Relaxed structures: P213 CoSi(100) on Amm2 BaTiO3(100)

4 cells of CoSi(100) on 5 of BaTiO3(100), with [001] along [031]; the film is strained by +2.7% and +2.4% in the plane and −1.5% along its normal. The learned potential PET-MAD placed the film on the substrate, for up to three pairs of terminations. DFT then relaxed up to 6 Å on each side of the interface, with the rest of the substrate held and the rest of the film rigid, and the same atoms of each slab alone.

The strained slab of P213 CoSi(100) alone (48 Co and 48 Si atoms), relaxed in r2SCAN+rVV10:
96
Lattice="-8.0162 4.0134 0 -4.0345 -8.0268 0 0 0 25.6" pbc="T T F"
Si -4.093 -7.398 7.111
Si -8.101 -5.391 7.111
Co -3.829 -5.053 7.147
Si -2.076 -3.385 7.111
Co -7.837 -3.046 7.147
Si -6.084 -1.378 7.111
Co -1.812 -1.039 7.147
Co -5.82 0.967 7.147
Si -5.852 -4.112 7.681
Si -9.861 -2.106 7.681
Si -3.835 -0.099 7.681
Si -7.843 1.908 7.681
Co -6.081 -6.465 7.882
Co -10.089 -4.458 7.882
Co -4.064 -2.451 7.882
Co -8.072 -0.445 7.882
Si -4.24 -5.879 9.189
Co -2.434 -4.311 9.165
Si -8.248 -3.873 9.189
Co -6.442 -2.304 9.165
Si -2.222 -1.866 9.189
Co -0.417 -0.297 9.165
Si -6.23 0.141 9.189
Co -4.425 1.709 9.165
Co -6.323 -4.899 10.018
Si -4.492 -3.256 9.968
Co -10.331 -2.892 10.018
Si -8.5 -1.25 9.968
Co -4.306 -0.886 10.018
Si -2.474 0.757 9.968
Co -8.314 1.121 10.018
Si -6.482 2.764 9.968
Si -4.119 -7.513 11.33
Si -8.127 -5.507 11.33
Co -3.886 -5.062 11.286
Si -2.101 -3.5 11.33
Co -7.894 -3.055 11.286
Si -6.11 -1.493 11.33
Co -1.869 -1.048 11.286
Co -5.877 0.959 11.286
Si -5.858 -4.138 12.131
Si -9.866 -2.131 12.131
Si -3.841 -0.124 12.131
Si -7.849 1.882 12.131
Co -6.043 -6.487 12.177
Co -10.051 -4.481 12.177
Co -4.026 -2.474 12.177
Co -8.034 -0.467 12.177
Co -2.444 -4.333 13.423
Co -6.452 -2.327 13.423
Co -0.427 -0.32 13.423
Co -4.435 1.687 13.423
Si -4.226 -5.897 13.469
Si -8.234 -3.891 13.469
Si -2.208 -1.884 13.469
Si -6.216 0.123 13.469
Co -6.323 -4.907 14.319
Si -4.488 -3.25 14.273
Co -10.331 -2.9 14.319
Si -8.496 -1.243 14.273
Co -4.305 -0.894 14.319
Si -2.47 0.763 14.273
Co -8.313 1.113 14.319
Si -6.478 2.77 14.273
Co -3.898 -5.054 15.543
Co -7.906 -3.048 15.543
Co -1.88 -1.041 15.543
Co -5.889 0.966 15.543
Si -4.119 -7.507 15.626
Si -8.127 -5.5 15.626
Si -2.101 -3.493 15.626
Si -6.11 -1.487 15.626
Co -6.037 -6.513 16.414
Co -10.045 -4.507 16.414
Si -5.86 -4.131 16.418
Co -4.02 -2.5 16.414
Si -9.868 -2.125 16.418
Co -8.028 -0.493 16.414
Si -3.842 -0.118 16.418
Si -7.851 1.889 16.418
Co -2.485 -4.312 17.682
Co -6.493 -2.305 17.682
Co -0.468 -0.298 17.682
Co -4.476 1.708 17.682
Si -4.244 -5.889 17.903
Si -8.252 -3.882 17.903
Si -2.226 -1.876 17.903
Si -6.234 0.131 17.903
Co -6.272 -4.934 18.451
Si -4.56 -3.314 18.514
Co -10.28 -2.927 18.451
Si -8.568 -1.308 18.514
Co -4.255 -0.921 18.451
Si -2.543 0.699 18.514
Co -8.263 1.086 18.451
Si -6.551 2.706 18.514

The interface (25 Ba, 48 Co, 75 O, 48 Si and 25 Ti atoms), relaxed in r2SCAN+rVV10:
221
Lattice="-8.0162 4.0134 0 -4.0345 -8.0268 0 0 0 46.08" pbc="T T F"
O -7.891 -5.929 6.921
O -3.878 -5.929 6.921
O -9.95 -3.867 6.923
O -5.936 -3.867 6.923
O -7.881 -1.916 6.921
O -3.867 -1.916 6.921
O -9.939 0.146 6.923
O -5.926 0.146 6.923
O -1.912 0.146 6.923
O -7.87 2.098 6.921
Ti -6.092 -6.077 7.042
Ti -10.095 -2.063 7.042
Ti -6.081 -2.063 7.042
Ti -2.068 -2.063 7.042
Ti -6.071 1.95 7.042
Ba -12.043 -4.007 8.839
Ba -8.029 -4.007 8.839
Ba -4.016 -4.007 8.839
Ba -8.018 0.006 8.839
Ba -4.005 0.006 8.839
O -5.973 -5.959 8.921
O -9.976 -1.945 8.921
O -5.963 -1.945 8.921
O -1.949 -1.945 8.921
O -5.952 2.068 8.921
Ti -6.096 -6.079 10.924
O -7.94 -5.962 10.907
O -3.927 -5.962 10.907
O -9.984 -3.913 10.908
O -5.971 -3.913 10.908
Ti -10.099 -2.066 10.924
Ti -6.086 -2.066 10.924
Ti -2.073 -2.066 10.924
O -7.93 -1.949 10.907
O -3.916 -1.949 10.907
O -9.974 0.1 10.908
O -5.96 0.1 10.908
O -1.947 0.1 10.908
Ti -6.075 1.947 10.924
O -7.919 2.064 10.907
O -5.981 -5.965 12.889
Ba -12.045 -4.008 12.889
Ba -8.032 -4.008 12.889
Ba -4.019 -4.008 12.889
O -9.984 -1.952 12.889
O -5.97 -1.952 12.889
O -1.957 -1.952 12.889
Ba -8.022 0.005 12.889
Ba -4.008 0.005 12.889
O -5.96 2.062 12.889
Ti -6.077 -6.061 14.874
O -7.961 -5.971 14.874
O -3.948 -5.971 14.874
O -9.995 -3.932 14.874
O -5.982 -3.932 14.874
Ti -10.08 -2.048 14.874
O -7.951 -1.958 14.874
Ti -6.067 -2.048 14.874
O -3.937 -1.958 14.874
Ti -2.054 -2.048 14.874
O -9.985 0.081 14.874
O -5.971 0.081 14.874
O -1.958 0.081 14.874
Ti -6.056 1.965 14.874
O -7.94 2.055 14.874
O -5.981 -5.965 16.86
Ba -12.045 -4.008 16.86
Ba -8.032 -4.008 16.86
Ba -4.019 -4.008 16.86
O -9.984 -1.952 16.86
O -5.97 -1.952 16.86
O -1.957 -1.952 16.86
Ba -8.022 0.005 16.86
Ba -4.008 0.005 16.86
O -5.96 2.062 16.86
Ti -6.077 -6.061 18.846
O -7.961 -5.971 18.846
O -3.948 -5.971 18.846
O -9.995 -3.932 18.846
O -5.982 -3.932 18.846
Ti -10.08 -2.048 18.846
O -7.951 -1.958 18.846
Ti -6.067 -2.048 18.846
O -3.937 -1.958 18.846
Ti -2.054 -2.048 18.846
O -9.985 0.081 18.846
O -5.971 0.081 18.846
O -1.958 0.081 18.846
Ti -6.056 1.965 18.846
O -7.94 2.055 18.846
O -5.951 -5.955 20.808
Ba -7.983 -4.039 20.832
Ba -4.041 -3.963 20.833
O -9.988 -1.954 20.849
O -6.016 -1.956 20.828
O -1.973 -1.99 20.814
Ba -7.962 0.038 20.829
Ba -3.993 0.003 20.829
Ba -0.026 -0.024 20.831
O -5.974 2.091 20.804
Ti -10.008 -2.003 22.651
O -7.998 -5.973 22.825
O -4.011 -1.98 22.843
O -5.993 0.073 22.835
O -1.963 0.066 22.835
O -8.001 2.038 22.834
Ti -6.032 -6.036 22.905
O -10.023 -3.878 22.929
O -6.01 -3.931 22.855
Ti -1.948 -2.051 22.913
Ti -5.954 -2.041 22.917
Ti -5.988 1.979 22.892
O -3.91 -5.947 22.96
O -8.089 -1.949 22.985
O -9.998 -0.003 22.961
O -6.013 -5.953 24.723
O -1.986 -1.958 24.726
Ba -3.96 0.017 24.729
O -5.992 2.058 24.711
Ba -4.034 -8.019 24.823
Ba -8.037 -4.002 24.847
O -5.968 -1.93 24.786
Ba -4.016 -3.986 24.872
Ba -7.914 0.016 24.851
O -10.015 -2.18 25.861
Si -10.101 -1.91 27.476
Co -5.815 -1.69 27.78
Co -7.873 -5.698 27.898
Si -6.074 -4.07 27.862
Co -1.815 -3.592 27.88
Si -4.088 -0.002 27.93
Si -8.081 2.035 27.89
Co -3.888 -7.699 27.951
Si -5.876 -6.729 28.372
Si -9.876 -4.743 28.409
Si -3.847 -2.726 28.405
Si -7.884 -0.762 28.401
Co -4.016 -5.092 28.564
Co -8.043 -3.084 28.591
Co -2.076 -1.067 28.628
Co -6.088 0.926 28.614
Co -10.42 -2.897 29.78
Co -6.452 -4.955 29.9
Si -6.235 -2.501 29.884
Co -4.463 -0.951 29.906
Si -10.227 -0.501 29.88
Co -8.438 1.075 29.906
Si -4.246 1.523 29.939
Si -8.243 3.518 29.948
Si -4.479 -5.899 30.652
Si -8.514 -3.887 30.667
Co -4.314 -3.533 30.734
Si -2.492 -1.893 30.693
Co -8.326 -1.53 30.722
Si -6.5 0.122 30.698
Co -2.307 0.492 30.74
Co -6.304 2.501 30.742
Co -3.888 -7.686 32.001
Co -7.905 -5.692 32.013
Si -6.119 -4.133 32.047
Co -1.879 -3.699 31.999
Si -10.13 -2.133 32.027
Co -5.896 -1.689 32.001
Si -4.104 -0.124 32.054
Si -8.108 1.885 32.056
Si -5.87 -6.781 32.847
Si -9.878 -4.775 32.847
Si -3.853 -2.768 32.847
Si -7.861 -0.761 32.847
Co -4.038 -5.118 32.893
Co -8.046 -3.111 32.893
Co -2.02 -1.104 32.893
Co -6.028 0.902 32.893
Co -6.464 -4.97 34.139
Co -10.472 -2.964 34.139
Co -4.447 -0.957 34.139
Co -8.455 1.05 34.139
Si -6.228 -2.521 34.185
Si -10.236 -0.514 34.185
Si -4.211 1.492 34.185
Si -8.219 3.499 34.185
Si -4.499 -5.894 34.989
Si -8.507 -3.887 34.989
Co -4.317 -3.538 35.035
Si -2.482 -1.881 34.989
Co -8.325 -1.531 35.035
Si -6.49 0.126 34.989
Co -2.3 0.476 35.035
Co -6.308 2.482 35.035
Co -3.909 -7.698 36.259
Co -7.918 -5.691 36.259
Si -6.121 -4.13 36.342
Co -1.892 -3.685 36.259
Si -10.129 -2.124 36.342
Co -5.9 -1.678 36.259
Si -4.104 -0.117 36.342
Si -8.112 1.89 36.342
Si -5.871 -6.775 37.134
Co -4.032 -5.144 37.13
Si -9.88 -4.768 37.134
Co -8.04 -3.137 37.13
Si -3.854 -2.762 37.134
Co -2.014 -1.13 37.13
Si -7.862 -0.755 37.134
Co -6.023 0.877 37.13
Co -6.505 -4.949 38.398
Co -10.513 -2.942 38.398
Co -4.487 -0.936 38.398
Co -8.496 1.071 38.398
Si -6.246 -2.513 38.619
Si -10.254 -0.506 38.619
Si -4.229 1.501 38.619
Si -8.237 3.507 38.619
Si -4.572 -5.958 39.23
Si -8.58 -3.951 39.23
Co -4.267 -3.565 39.167
Si -2.555 -1.945 39.23
Co -8.275 -1.558 39.167
Si -6.563 0.062 39.23
Co -2.25 0.449 39.167
Co -6.258 2.455 39.167
